Relaxed structures: Ir3Sr on amorphous Al2O3

The learned potential PET-MAD made the oxide and the electrode by melting and quenching. DFT then relaxed the atoms toward forces of 0.1 eV/Å.

A periodic stack of oxide and electrode (Al58Ir37O87Sr12), relaxed in r2SCAN:
194
Lattice="10.5 0 0 0 10.5 0 0 0 27.2102" pbc="T T T"
O 8.429 2.521 0.21
O 5.879 6.842 0.319
O 0.295 6.86 0.296
O 8.293 8.486 0.329
O 3.891 10.338 0.442
Al 1.043 3.154 0.488
O 8.54 5.962 0.536
Al 7.937 10.285 0.534
O 2.829 2.657 0.755
Al 4.168 1.451 0.891
O 10.168 4.138 1.137
Al 4.61 5.897 1.089
O 1.31 9.601 1.118
Al 6.904 7.903 1.237
O 2.99 6.492 1.438
O 0.406 1.631 1.452
O 6.469 9.533 1.587
Al 9.967 5.822 1.711
Al 8.73 2.455 1.977
O 8.093 0.767 2.055
O 5.322 1.56 2.219
O 7.358 3.56 2.482
O 5.289 5.101 2.458
O 6.887 7.105 2.784
Al 1.542 9.661 2.841
Al 6.478 0.25 2.877
O 0.638 6.454 2.918
Al 7.229 5.295 3.019
Al 2.334 6.694 3.047
Al 0.527 1.455 3.271
Al 5.965 2.8 3.337
O 8.951 5.661 3.284
O 2.244 0.693 3.436
O 9.723 2.652 3.46
O 10.46 10.196 3.562
O 2.355 8.339 3.724
O 2.913 5.416 4.098
Al 4.738 5.165 4.15
Al 6.357 7.921 4.249
O 5.779 9.62 4.202
O 6.754 1.496 4.294
O 4.596 3.369 4.331
Al 10.113 6.38 4.426
O 6.578 4.856 4.641
O 4.941 6.89 4.725
O 0.97 2.143 5.071
Al 10.09 3.262 5.095
Al 2.226 0.933 5.234
Al 10.157 9.627 5.224
O 0.344 4.932 5.322
O 7.663 7.764 5.345
O 0.14 7.878 5.27
Al 2.048 8.404 5.566
Al 2.131 5.143 5.698
Al 7.63 1.328 5.825
Al 5.062 10.29 5.754
O 3.876 1.203 5.856
O 8.512 2.959 5.892
O 1.348 10.012 5.875
O 8.873 0.006 6.012
Al 4.375 2.944 6.037
O 3.83 9.018 6.099
Al 7.214 4.208 6.17
O 2.556 6.819 6.33
Al 4.313 7.332 6.326
O 3.123 4.041 6.583
O 6.466 0.24 6.785
O 5.953 3.131 6.797
Al 7.334 7.191 6.944
O 7.858 5.519 7.085
O 5.598 7.148 7.421
Al 8.18 10.085 7.767
O 7.997 8.332 8.124
Sr 6.095 2.111 9.27
Sr 8.416 5.12 9.406
Ir 9.05 1.109 9.471
Sr 2.436 5 9.613
Sr 5.794 8.078 9.713
Ir 10.369 3.023 10.201
Sr 1.735 0.585 10.323
Sr 9.694 8.461 10.377
Ir 4.024 2.579 11.506
Ir 5.552 0.051 11.61
Ir 7.994 0.765 11.568
Ir 6.048 4.49 11.739
Ir 10.377 5.411 11.729
Ir 8.499 3.411 11.867
Ir 1.517 3.24 11.987
Ir 3.831 8.706 11.976
Ir 7.311 8.816 12.281
Ir 7.945 6.288 12.384
Ir 2.113 6.791 12.388
Ir 3.591 4.81 12.509
Ir 5.363 6.799 12.554
Ir 3.374 0.568 12.815
Ir 6.169 2.248 12.95
Ir 1.526 9.253 12.883
Ir 9.485 9.861 13.079
Ir 10.258 7.384 13.314
Ir 0.809 1.324 13.643
Ir 8.654 1.73 13.955
Ir 10.228 3.772 13.978
Ir 7.555 4.155 14.135
Ir 2.329 3.599 14.473
Ir 4.995 4.036 14.64
Ir 3.809 6.543 14.594
Sr 5.408 9.472 14.706
Ir 1.22 5.88 14.797
Ir 6.526 6.412 14.814
Ir 8.334 8.323 14.891
Ir 9.112 5.886 15.172
Ir 0.286 9.627 15.22
Ir 2.627 0.188 15.251
Ir 6.572 1.897 15.521
Ir 2.437 8.229 15.689
Ir 4.001 2.058 15.823
Ir 8.292 0.082 15.876
Sr 0.323 1.963 16.629
Sr 3.274 5.225 17.247
Sr 7.42 4.224 17.345
Sr 10.312 7.573 17.459
Sr 5.182 0.601 18.043
O 1.544 6.493 19.457
O 4.342 5.416 19.572
O 9.326 7.638 19.798
O 7.358 4.712 19.911
O 5.552 1.86 20.151
Al 5.927 5.595 20.334
Al 2.95 6.087 20.418
O 6.332 7.332 20.458
Al 0.205 6.884 20.553
O 7.315 9.74 20.713
Al 8.815 4.164 20.845
Al 7.993 8.134 20.797
Al 6.347 0.566 21.103
O 10.103 5.374 21.353
O 3.617 7.453 21.402
Al 5.166 8.302 21.46
Al 5.433 2.945 21.568
O 4.833 10.069 21.646
O 2.255 5.377 21.928
O 0.813 7.842 21.931
O 5.496 4.763 21.99
O 6.618 1.759 22.374
O 3.997 2.307 22.481
O 8.473 3.749 22.516
O 8.523 7.729 22.506
Al 0.682 5.009 22.723
Al 3.928 0.462 22.848
Al 2.328 7.105 22.795
O 5.876 7.706 22.948
O 2.23 0.833 23.335
Al 5.323 6.023 23.299
Al 2.475 2.627 23.423
Al 10.118 7.718 23.403
Al 7.796 2.514 23.45
O 0.908 3.405 23.521
O 2.737 8.737 23.773
O 0.823 6.401 23.855
O 3.736 6.389 23.981
Al 7.428 7.734 23.966
O 10.373 9.481 23.994
Al 1.541 9.964 24.226
O 9.123 1.587 24.268
O 4.829 0.525 24.392
O 7.496 9.562 24.44
O 6.525 6.102 24.625
O 6.596 2.678 24.77
Al 9.049 10.369 24.836
Al 4.922 2.201 24.886
Al 10.268 2.894 24.879
O 3.401 3.099 24.865
O 8.977 7.427 24.975
Al 3.777 7.857 24.953
Al 6.016 10.032 25.328
O 9.454 4.267 25.455
O 5.207 8.557 25.53
O 1.656 10.271 25.94
O 0.671 2.173 26.221
Al 6.095 5.623 26.231
O 2.719 7.743 26.382
O 6.809 0.572 26.54
Al 6.845 2.455 26.595
Al 3.389 3.682 26.572
O 9.425 10.487 26.591
O 4.963 2.378 26.707
O 4.422 5.098 26.717
Al 9.258 7.267 26.692
O 6.931 4.253 26.79
O 1.865 4.622 26.823
Al 8.727 4.28 27.012
Al 1.912 6.348 27.129
Al 2.6 9.376 27.139
Al 0.502 0.55 27.158

A periodic stack of oxide and electrode (Al58Ir37O87Sr12), relaxed in r2SCAN:
194
Lattice="10.5 0 0 0 10.5 0 0 0 26.5986" pbc="T T T"
O 7.245 2.214 0.041
O 7.955 10.192 0.17
O 2.482 1.176 0.256
Al 8.649 1.211 0.823
O 6.987 7.129 0.831
Al 2.31 7.684 0.967
O 5.445 3.446 1.223
Al 7.35 3.719 1.165
O 4.263 7.863 1.194
Al 0.245 9.378 1.204
O 0.92 2.753 1.305
Al 1.828 4.349 1.351
O 2.076 9.416 1.361
O 2.438 6.099 1.707
O 0.401 7.699 1.688
Al 2.613 0.532 1.863
O 8.599 2.671 1.937
O 9.847 0.132 2.102
O 0.141 4.901 2.099
Al 10.161 3.257 2.38
O 7.252 4.921 2.585
Al 7.355 6.739 2.568
Al 4.471 3.029 2.652
O 3.961 1.319 2.812
O 2.982 3.977 2.756
Al 0.067 6.469 2.858
Al 4.615 8.047 2.933
Al 2.848 5.636 3.331
O 6.355 8.031 3.345
O 8.922 6.911 3.41
O 1.7 0.497 3.461
Al 10.472 0.64 3.682
O 4.285 6.47 3.828
O 10.299 2.412 3.916
O 3.772 9.204 3.926
O 5.396 3.521 4.104
O 1.356 6.179 4.106
Al 7.122 4.215 4.273
Al 3.184 0.78 4.426
O 9.076 4.75 4.918
O 6.479 0.004 5.047
Al 6.566 8.826 4.999
O 2.918 2.505 5.137
O 7.7 2.695 5.091
O 6.832 5.805 5.102
O 9.819 10.392 5.134
Al 8.617 6.456 5.193
Al 9.43 3.108 5.291
Al 5.129 6.234 5.412
Al 4.463 3.304 5.646
O 8.035 8.149 5.686
Al 3.566 8.774 5.677
Al 1.318 6.319 5.893
O 5.224 7.965 5.942
O 3.328 0.005 6.046
Al 6.834 1.385 5.993
O 10.194 7.092 6.01
Al 9.658 8.806 6.02
O 2.513 7.534 6.242
O 4.415 4.926 6.296
O 10.477 2.299 6.53
Al 1.708 2.957 6.461
O 5.272 2.039 6.559
O 1.451 4.693 6.55
Al 9.654 0.718 6.883
O 8.021 1.156 7.277
Al 3.946 0.999 7.54
O 10.1 9.654 7.478
O 2.731 2.349 7.729
Sr 3.171 4.642 8.718
Sr 5.808 7.462 8.82
Sr 10.394 8.098 9.28
Sr 8.924 4.033 9.463
Sr 6.744 0.942 9.625
Sr 2.463 0.552 10.746
Ir 5.804 4.017 10.8
Ir 7.781 8.358 11.018
Ir 1.93 6.392 11.076
Ir 7.299 5.962 11.334
Ir 0.968 4.006 11.43
Ir 4.617 6.343 11.533
Ir 5.311 8.794 11.452
Ir 9.884 2.093 11.615
Ir 3.377 3.882 11.605
Ir 9.746 6.055 11.572
Ir 9.534 10.219 11.612
Ir 0.507 8.221 12.178
Ir 5.021 2.191 12.449
Ir 7.514 2.656 12.413
Ir 6.985 10.465 12.363
Ir 3.044 8.229 12.473
Ir 4.258 10.424 13.129
Ir 6.098 5.043 13.339
Ir 9.662 4.082 13.369
Ir 8.68 8.549 13.444
Ir 0.947 5.83 13.546
Ir 3.46 5.305 13.728
Sr 1.853 2.399 14.017
Ir 0.241 10.038 14.032
Ir 9.132 1.605 14.152
Ir 6.487 1.275 14.493
Sr 5.593 8.039 14.494
Ir 8.272 6.148 14.596
Ir 2.556 9.514 14.708
Ir 4.858 3.286 14.83
Ir 7.675 3.66 14.889
Ir 10.268 7.631 15.146
Ir 2.3 7.13 15.256
Ir 8.458 10.03 15.472
Ir 4.106 0.734 15.715
Ir 6.161 5.428 15.962
Ir 3.689 5.218 16.2
Sr 0.12 4.623 16.449
Ir 6.271 10.356 16.54
Ir 3.183 2.825 16.747
Sr 0.772 10.176 17.113
Sr 7.794 7.682 17.356
Sr 6.182 2.908 17.807
Al 3.141 1.261 18.659
O 2.224 10.297 19.14
O 4.671 1.692 19.647
O 7.54 1.685 19.63
O 8.5 8.116 19.626
O 10.091 0.617 19.876
O 2.304 2.331 19.964
O 10.132 3.528 20.013
O 5.145 4.274 20.05
Al 9.115 2.118 20.229
Al 9.128 9.609 20.3
O 5.742 9.788 20.345
Al 6.105 0.954 20.375
Al 3.867 3.134 20.407
Al 1.188 10.348 20.504
Al 1.219 3.469 20.708
Al 7.922 7.012 20.835
O 6.098 7.074 20.786
O 2.519 4.652 21.04
O 7.737 5.201 21.117
Al 5.93 5.344 21.082
O 0.133 9.016 21.099
Al 5.298 8.552 21.391
O 8.396 10.084 21.818
O 8.761 2.431 22.019
O 6.319 1.526 22.105
O 1.885 0.079 22.156
O 3.995 2.978 22.245
Al 8.597 4.187 22.318
O 1.017 2.813 22.415
O 8.586 7.492 22.352
O 3.765 8.534 22.394
Al 3.491 4.66 22.489
O 5.152 5.343 22.737
Al 7.923 0.999 22.757
Al 9.755 8.992 22.76
O 6.106 8.738 22.984
Al 2.231 9.063 23.094
Al 1.036 1.229 23.191
Al 5.118 2.108 23.239
O 9.981 4.883 23.165
O 0.764 8.186 23.534
O 10.119 0.266 23.604
Al 0.924 4.046 23.678
Al 7.48 7.933 23.657
O 4.517 0.62 23.882
O 7.661 4.348 23.858
O 2.434 5.007 23.852
Al 4.684 9.31 23.911
Al 6.009 5.062 24.339
O 7.55 0.624 24.433
O 8.774 8.803 24.387
O 1.937 1.66 24.617
O 5.341 3.303 24.682
O 2.996 9.444 24.685
O 6.963 6.66 24.796
Al 9.189 4.62 24.914
O 0.135 3.583 25.202
Al 0.383 7.683 25.199
Al 9.26 10.339 25.233
Al 3.302 0.636 25.339
Al 2.947 5.561 25.5
O 4.691 6.015 25.539
O 9.669 6.382 25.471
O 5.629 8.957 25.487
Al 6.526 0.035 25.797
O 1.957 7.037 25.894
O 0.006 9.166 26.094
O 9.965 1.234 26.213
Al 1.025 2.196 26.171
Al 8.071 6.495 26.194
O 4.982 0.894 26.271
Al 5.556 2.536 26.291
O 2.532 4.148 26.39
Al 5.41 7.458 26.443
O 8.06 4.748 26.462

A periodic stack of oxide and electrode (Al58Ir37O87Sr12), relaxed in r2SCAN:
194
Lattice="10.5 0 0 0 10.5 0 0 0 26.65" pbc="T T T"
O 2.462 8.947 0.013
O 8.621 8.361 0.293
O 0.966 0.601 0.531
O 6.409 10.46 0.52
O 8.605 1.809 0.732
O 6.033 7.348 0.693
Al 6.782 5.792 0.897
Al 6.948 8.804 0.948
Al 9.744 7.148 1.013
Al 10.144 1.352 1.427
Al 2.49 1.286 1.479
Al 3.75 5.897 1.544
O 5.304 4.905 1.619
Al 2.304 8.631 1.724
Al 7.429 0.837 1.95
O 8.323 6.29 1.856
O 0.781 7.6 1.97
O 3.438 2.638 2.208
O 6.348 2.095 2.457
Al 5.119 3.27 2.527
O 3.536 7.507 2.48
O 2.641 10.239 2.47
O 0.935 1.968 2.63
O 2.468 5.101 2.579
O 7.231 9.504 2.607
O 9.196 0.7 2.826
Al 1.351 6.338 3.212
Al 8.564 5.905 3.519
Al 2.681 3.471 3.642
O 10.315 5.584 3.588
Al 10.442 1.185 3.956
O 4.445 3.956 4.088
Al 2.624 0.105 4.204
O 8.232 4.308 4.245
Al 7.186 8.84 4.215
Al 3.896 7.648 4.309
O 8.357 7.402 4.487
O 5.763 7.821 4.516
O 2.013 7.237 4.589
O 3.018 1.754 4.669
Al 10.174 4.243 4.77
O 0.914 10.409 4.793
O 1.518 4.17 4.944
O 3.64 9.371 4.94
O 10.092 2.446 5.099
O 4.186 6.361 5.643
O 7.226 10.051 5.601
Al 4.684 4.644 5.673
O 5.789 2.209 5.976
Al 7.775 4.16 5.984
Al 4.073 1.974 6.1
O 9.29 5.244 6.231
Al 5.813 7.005 6.157
Al 8.933 7.016 6.163
O 6.31 5.163 6.266
Al 1.558 7.226 6.312
O 10.376 7.988 6.379
Al 0.547 9.676 6.418
Al 7.081 1.227 6.57
O 3.583 3.636 6.692
Al 1.867 4.236 6.734
Al 3.715 9.51 6.74
Al 10.04 2.085 6.872
O 8.262 2.605 6.867
O 7.442 7.58 6.99
O 2.09 8.824 7.027
O 3.684 0.674 7.209
O 5.128 8.504 7.162
Al 6.772 9.243 7.184
O 10.203 0.391 7.293
O 1.796 5.868 7.3
O 0.838 3.05 7.523
O 6.946 0.23 8.061
Sr 2.472 1.95 9.2
Sr 5.951 5.875 9.922
Sr 2.416 7.399 9.946
Sr 9.467 9.34 9.908
Sr 5.916 0.863 10.437
Sr 9.239 3.423 10.631
Ir 10.435 6.479 11.417
Ir 1.676 10.146 11.5
Ir 4.169 3.552 11.72
Ir 1.806 4.756 11.707
Ir 1.422 2.266 11.824
Ir 8.041 6.305 11.928
Ir 4.128 6.072 12.224
Ir 6.094 7.995 12.444
Ir 8.097 9.971 12.437
Ir 3.534 0.99 12.489
Ir 6.637 4.239 12.494
Ir 0.047 8.724 12.734
Ir 10.121 0.932 12.794
Ir 3.634 8.884 12.779
Ir 7.618 1.869 13.167
Ir 1.813 6.949 13.206
Ir 5.799 0.043 13.312
Sr 9.92 4.649 13.755
Ir 5.166 2.576 13.899
Ir 2.594 3.34 13.885
Ir 8.264 7.931 13.93
Ir 6.332 6.14 14.409
Ir 1.366 1.042 14.801
Ir 3.926 7.136 14.753
Ir 1.855 9.008 14.85
Ir 9.808 9.893 14.981
Ir 3.928 0.046 15.065
Ir 9.343 1.963 15.096
Ir 7.257 3.784 15.083
Ir 6.012 8.709 15.129
Ir 4.363 4.667 15.201
Ir 1.891 5.502 15.348
Ir 10.458 7.3 15.403
Ir 3.421 2.271 16.061
Ir 1.035 3.303 16.171
Ir 8.329 5.97 16.152
Sr 6.691 0.99 16.453
Ir 8.212 8.495 16.531
Ir 9.132 3.712 16.924
Sr 4.223 8.779 17.471
Sr 0.14 0.326 17.619
Sr 6.009 4.935 17.811
Sr 0.65 5.946 18.149
Al 7.784 9.608 18.804
O 8.546 0.755 18.982
Al 8.342 2.519 18.957
O 6.064 9.973 19.021
O 6.647 3.028 19.39
O 0.259 8.953 19.687
O 2.683 6.289 19.958
O 4.458 1.181 20.105
O 6.89 5.795 20.088
O 2.966 9.489 20.081
O 5.004 8.032 20.229
O 1.239 1.44 20.268
O 9.784 6.136 20.325
Al 5.347 2.676 20.427
O 3.602 3.481 20.399
O 8.062 8.442 20.396
Al 4.966 9.975 20.39
O 9.153 3.303 20.469
Al 8.404 5.001 20.48
Al 1.305 10.046 20.508
Al 2.942 1.841 20.634
Al 3.295 7.784 20.59
Al 6.608 7.418 20.659
Al 9.767 7.892 20.67
Al 2.763 4.916 21.042
Al 0.204 2.806 21.149
O 1.066 4.413 21.429
O 5.53 2.652 22.206
O 0.944 9.886 22.179
O 5.302 10.149 22.184
O 2.992 1.284 22.325
O 8.504 5.324 22.307
Al 10.35 5.666 22.274
O 0.175 7.433 22.273
O 3.113 7.738 22.318
O 6.229 7.312 22.439
O 3.828 5.18 22.477
O 0.342 2.201 22.793
Al 4.661 1.216 23.069
Al 4.539 6.764 23.085
Al 1.542 0.707 23.213
Al 1.526 8.35 23.19
Al 4.921 3.958 23.292
Al 7.315 6.164 23.352
Al 5.762 9.295 23.778
O 5.884 5.284 23.88
O 0.154 5.028 23.986
O 4.054 2.744 24.202
O 2.22 9.741 24.215
Al 0.388 3.144 24.366
O 7.36 9.139 24.375
O 5.092 0.285 24.549
O 1.925 7.091 24.524
O 4.64 7.932 24.474
O 8.465 6.685 24.609
O 1.41 1.532 24.834
Al 8.751 8.479 25.109
O 10.339 9.197 25.066
O 9.331 3.351 25.214
Al 9.228 5.209 25.347
Al 2.848 2.469 25.411
O 1.792 3.897 25.482
Al 1.5 5.675 25.524
Al 3.219 7.787 25.542
Al 1.245 10.05 25.699
O 6.336 2.437 25.86
Al 5.411 1.022 26.128
Al 7.898 2.974 26.233
O 7.759 4.776 26.462
O 10.438 6.002 26.459
O 3.603 1.406 26.63
O 3.042 6.254 26.587

A periodic stack of oxide and electrode (Al58Ir37O87Sr12), relaxed in r2SCAN:
194
Lattice="10.5 0 0 0 10.5 0 0 0 25.5319" pbc="T T T"
Al 2.004 3.734 0.135
O 8.038 0.026 0.197
O 7.788 2.624 0.411
Al 4.697 4.748 0.431
Al 7.382 6.717 0.591
O 5.659 6.156 0.795
O 5.081 3.012 0.905
O 2.988 4.933 0.899
O 4.375 0.375 1.002
O 3.563 8.152 1.015
Al 1.911 7.283 1.207
O 0.426 6.06 1.32
Al 2.737 9.829 1.27
Al 0.501 1.73 1.432
O 6.763 8.242 1.53
O 1.162 3.333 1.661
Al 6.705 2.851 1.752
Al 8.287 0.302 1.89
Al 5.085 7.632 1.937
O 1.274 8.854 1.893
O 1.982 0.883 1.994
O 8.295 6.471 2.165
O 9.621 1.397 2.423
O 6.764 1.095 2.477
O 9.064 9.386 2.51
Al 5.154 0.36 2.63
Al 1.9 4.804 2.588
Al 9.852 5.984 2.793
O 2.455 6.493 2.789
O 6.623 4.107 2.893
Al 7.987 8.079 2.9
O 4.926 9.182 3.047
Al 2.588 2.022 3.3
O 3.049 3.747 3.477
Al 0.383 8.835 3.522
O 5.096 6.678 3.571
O 4.139 1.299 3.735
O 0.4 4.914 3.74
O 9.832 7.408 3.889
Al 10.054 1.17 4.116
Al 6.362 5.309 4.128
O 1.175 1.82 4.342
Al 3.143 7.054 4.346
O 7.304 8.295 4.518
O 1.888 8.421 4.481
Al 5.565 8.687 4.663
O 10.242 10.039 4.708
O 8.636 1.796 4.951
O 7.834 5.78 4.955
Al 3.671 4.204 5.144
O 5.718 10.375 5.332
O 2.546 5.581 5.351
Al 8.838 7.111 5.433
O 5.362 4.582 5.456
Al 0.79 5.048 5.512
O 4.102 8.13 5.533
Al 4.371 1.238 5.591
Al 7.123 0.994 5.682
O 3.224 2.708 5.926
Al 2.615 9.085 5.983
O 2.853 0.329 6.061
O 5.867 2.124 6.149
Al 1.641 1.835 6.154
O 0.49 3.468 6.286
Al 9.435 2.537 6.441
O 10.266 6.155 6.419
Al 9.618 10.079 6.447
O 9.337 8.361 6.633
O 0.052 1.106 6.755
O 8.027 0.172 6.89
Al 6.285 3.713 6.914
O 8.085 3.445 6.981
O 1.555 8.528 7.226
Al 0.16 7.54 7.62
Sr 6.379 9.773 8.493
Sr 9.05 4.863 8.654
Ir 4.194 2.574 9.125
Ir 5.79 4.677 9.149
Ir 2.854 8.546 9.098
Ir 2.629 0.532 9.467
Ir 3.314 5.084 9.486
Ir 4.863 7.076 9.646
Ir 1.306 6.475 9.847
Ir 9.707 8.029 9.925
Ir 6.634 2.377 10.142
Ir 7.493 6.991 10.133
Ir 0.169 10.38 10.16
Ir 8.916 1.647 10.541
Sr 1.217 3.281 10.741
Ir 4.776 0.795 10.834
Ir 7.187 4.68 11.273
Ir 4.091 8.813 11.337
Ir 1.354 8.433 11.531
Ir 2.405 0.283 11.927
Ir 2.876 6.273 11.872
Sr 7.41 9.679 11.971
Sr 4.477 3.566 12.079
Ir 5.607 6.656 12.123
Ir 10.454 1.111 12.464
Sr 9.596 6.279 12.714
Ir 8.304 2.907 12.79
Ir 4.594 0.735 13.521
Ir 2.212 2.104 13.7
Ir 2.019 4.705 13.682
Ir 0.166 9.377 13.675
Ir 10.488 3.328 13.849
Ir 6.691 4.755 13.795
Ir 4.521 8.554 13.867
Ir 2.126 7.502 14.102
Ir 8.743 0.709 14.35
Ir 6.539 2.018 14.3
Ir 4.261 5.995 14.263
Ir 6.706 7.295 14.407
Ir 2.502 10.001 14.394
Ir 6.458 9.884 14.924
Ir 8.702 8.634 14.985
Sr 4.289 3.236 15.775
Sr 0.623 1.271 16.123
Ir 0.627 8.701 16.116
Sr 0.752 5.666 16.187
Sr 3.839 8.935 16.933
Sr 7.026 6.45 17.242
Sr 7.983 10.416 17.425
O 9.397 5.991 17.91
Al 9.911 7.78 18.077
O 2.842 0.313 18.475
O 10.369 0.659 18.48
Al 1.135 9.885 18.641
O 8.328 8.312 18.782
O 7.817 1.772 19.006
O 4.952 2.815 19.238
Al 9.326 4.987 19.329
O 5.727 7.558 19.304
O 0.73 8.186 19.313
Al 3.521 1.597 19.44
O 10.167 3.356 19.404
Al 9.482 1.727 19.482
O 7.547 4.404 19.589
Al 6.687 2.836 19.748
O 2.574 3.094 19.742
O 0.73 5.617 19.841
O 3.228 5.764 20.081
Al 7.12 8.383 20.06
Al 1.145 3.948 20.188
Al 4.057 4.165 20.228
Al 1.833 7.064 20.179
O 3.309 8.211 20.287
Al 4.601 6.89 20.541
O 1.416 10.339 20.638
O 5.498 5.213 20.738
O 6.981 9.938 20.756
O 9.011 5.786 20.886
O 3.98 0.782 21.001
Al 7.263 5.555 21.092
Al 3.022 9.748 21.064
O 9.384 1.047 21.151
O 6.514 2.083 21.447
O 7.086 7.353 21.545
Al 7.672 0.702 21.66
Al 0.005 5.875 21.802
Al 0.343 0.369 21.895
O 4.206 3.492 21.907
O 0.732 4.19 21.868
O 1.195 7.198 21.937
Al 4.847 1.875 22.148
O 4.766 6.733 22.529
Al 5.082 4.914 22.727
O 3.024 9.177 22.75
O 6.96 4.953 22.81
O 1.008 1.713 22.891
Al 6.217 7.6 23.093
Al 0.275 3.287 23.274
O 0.487 9.798 23.307
O 7.889 0.429 23.4
O 9.726 5.803 23.363
Al 1.479 8.285 23.359
O 9.045 3.053 23.623
O 4.605 1.137 23.778
O 5.628 9.2 23.797
Al 8.357 4.71 23.867
Al 4.033 9.9 23.998
O 4.618 4.414 24.29
Al 1.3 0.73 24.369
O 7.437 7.754 24.451
Al 7.29 9.567 24.502
O 0.79 4.321 24.622
Al 8.579 1.594 24.78
O 1.229 7.294 24.843
O 2.513 10.076 25.003
O 2.537 2.181 25.095
Al 10.437 5.927 25.057
O 10.423 1.325 25.339
Al 4.243 1.816 25.443
O 8.556 5.511 25.415

A periodic stack of oxide and electrode (Al58Ir37O87Sr12), relaxed in r2SCAN:
194
Lattice="10.5 0 0 0 10.5 0 0 0 25.2014" pbc="T T T"
O 7.944 8.443 0.24
Al 10.281 3.404 0.378
O 2.312 6.034 0.587
Al 0.656 6.429 0.746
O 7.309 5.741 0.766
O 1.567 3.285 1.029
O 9.48 1.965 1.194
O 4.718 1.794 1.254
O 4.504 4.684 1.261
O 6.95 3.288 1.4
O 10.232 5.005 1.365
O 7.104 0.268 1.519
O 2.796 9.666 1.457
Al 10.342 0.416 1.611
Al 5.321 10.484 1.586
Al 7.817 1.824 1.775
Al 7.681 9.067 1.899
Al 5.282 3.264 2.028
Al 3.21 5.649 2.009
O 0.659 7.72 2.043
O 5.904 8.719 2.117
O 1.235 1.119 2.348
Al 7.359 5.987 2.522
Al 2.195 8.427 2.538
O 9.371 9.689 2.507
Al 1.719 2.949 2.765
O 3.484 7.271 2.757
O 8.21 7.524 2.794
Al 2.792 0.439 2.95
Al 9.953 4.811 3.104
O 4.567 0.138 3.237
O 8.236 4.68 3.337
Al 9.85 7.95 3.334
O 2.456 4.744 3.354
Al 5.102 7.754 3.358
O 7.87 1.913 3.505
O 5.88 6.158 3.465
O 2.928 2.083 3.714
O 0.205 3.33 3.657
O 5.697 3.509 3.72
O 1.986 9.575 3.91
O 10.281 6.238 3.972
Al 7.484 3.481 4.413
Al 5.249 4.879 4.83
Al 8.351 0.99 4.929
O 5.108 8.692 4.88
Al 5.234 10.485 4.9
O 10.116 0.632 5.014
O 10.321 8.374 5.058
Al 10.473 2.414 5.156
Al 2.659 5.242 5.164
O 4.124 6.268 5.273
Al 0.827 9.8 5.303
O 6.868 0.342 5.473
Al 3.146 2.296 5.459
O 8.756 2.676 5.61
O 3.805 3.918 5.621
O 6.736 4.489 5.748
Al 10.377 6.625 5.716
O 4.247 1.023 5.929
O 1.464 2.53 6.013
O 1.449 5.971 6.151
Al 4.852 7.566 6.23
O 9.078 6.162 6.722
O 1.636 10.086 6.794
O 6.318 6.994 6.913
Al 7.441 5.61 7.096
Sr 6.066 2.245 7.396
O 3.884 8.301 7.481
Al 2.86 9.669 7.963
Sr 0.858 1.86 8.313
Sr 2.558 6.456 9.006
Sr 6.066 8.155 9.099
Ir 7.061 4.5 9.331
Ir 3.664 1.775 9.938
Ir 4.706 4.273 9.95
Ir 8.727 2.087 10.132
Sr 9.236 6.392 10.123
Ir 6.235 2.052 10.327
Ir 2.653 9.794 10.321
Ir 10.259 10.337 10.516
Ir 7.655 10.353 10.744
Ir 2.365 3.691 10.872
Ir 5.041 10.372 10.979
Ir 1.461 1.377 11.338
Ir 10.305 3.572 11.323
Ir 6.113 6.099 11.325
Ir 1.047 8.253 11.541
Ir 7.795 4.015 11.708
Ir 3.986 8.081 11.78
Ir 3.651 5.572 11.878
Ir 1.115 5.726 12.089
Ir 9.107 8.692 12.067
Ir 6.525 8.592 12.402
Sr 4.814 2.589 12.847
Sr 8.891 1.28 13.196
Ir 1.347 3.063 13.312
Ir 7.836 6.558 13.32
Ir 4.447 10.029 13.442
Ir 9.684 4.74 13.56
Ir 2.219 0.661 13.709
Ir 2.243 8.617 13.68
Ir 5.305 5.643 13.781
Ir 7.255 4.186 14.228
Ir 2.773 6.275 14.154
Ir 0.033 7.237 14.195
Ir 8.346 8.844 14.488
Ir 0.262 9.833 14.81
Ir 6.424 10.449 14.81
Ir 0.984 4.932 15.219
Ir 0.803 1.885 15.499
Ir 6.803 2.185 15.592
Sr 5.023 7.9 15.7
Ir 9.246 3.356 15.787
Sr 3.848 3.442 15.995
Sr 9.018 6.317 16.885
Sr 8.905 0.358 17.008
Al 0.842 3.577 17.357
Sr 1.777 9.754 17.525
Al 7.577 3.408 17.604
O 2.445 4.447 17.697
O 4.142 8.701 18.099
O 6.89 4.825 18.384
O 9.766 8.46 18.742
O 6.73 7.606 18.771
Al 5.673 9.153 18.768
O 7.19 10.081 18.775
O 8.246 2.287 18.879
Al 2.626 5.624 18.92
O 0.224 3.459 18.986
O 1.994 7.315 18.993
O 0.601 0.789 19.299
Al 6.098 5.985 19.346
Al 8.153 8.622 19.327
O 10.079 5.903 19.539
O 4.298 6.083 19.525
Al 0.344 7.417 19.746
Al 7.317 1.104 19.777
Al 9.914 2.042 19.773
Al 3.508 8.2 19.834
O 5.776 1.441 20.426
O 5.042 9.265 20.394
O 2.379 9.491 20.401
Al 0.287 4.563 20.464
O 2.082 5 20.531
Al 1.713 0.633 20.637
O 8.832 0.635 20.58
O 2.838 1.896 20.735
O 8.006 8.522 21.047
O 6.501 5.962 21.135
Al 4.412 2.173 21.27
O 10.261 2.992 21.285
Al 3.542 5.466 21.417
O 4.766 3.951 21.452
O 3.328 7.411 21.504
O 0.531 7.69 21.529
Al 5.475 10.12 21.931
Al 6.94 7.486 21.979
Al 1.87 8.788 22.012
Al 8.75 10.09 22.008
Al 6.362 4.425 22.113
O 7.723 3.268 22.179
O 1.067 10.488 22.245
O 10.063 5.29 22.262
O 7.085 0.115 22.438
O 4.64 1.049 22.716
O 5.595 8.411 22.686
Al 9.536 3.663 22.751
Al 9.811 6.988 22.793
O 9.437 8.866 23.046
Al 7.59 1.685 23.075
O 9.24 1.074 23.193
O 3.625 5.713 23.172
O 7.885 6.807 23.292
Al 4.125 7.488 23.284
O 2.806 8.725 23.638
Al 0.453 0.837 23.712
O 6.096 4.684 23.855
O 0.592 2.765 23.985
O 3.846 3.195 24.327
O 6.621 2.184 24.405
O 2.188 0.915 24.519
Al 4.922 1.635 24.499
O 8.92 3.855 24.475
Al 4.454 5.036 24.597
O 10.383 7.175 24.573
Al 2.25 2.66 24.733
O 5.122 6.912 24.733
Al 9.537 8.759 24.749
Al 6.922 7.045 24.821
Al 3.065 9.942 24.919
Al 7.257 4.056 25.041
O 4.771 10.346 25.045
O 10.479 10.19 25.188
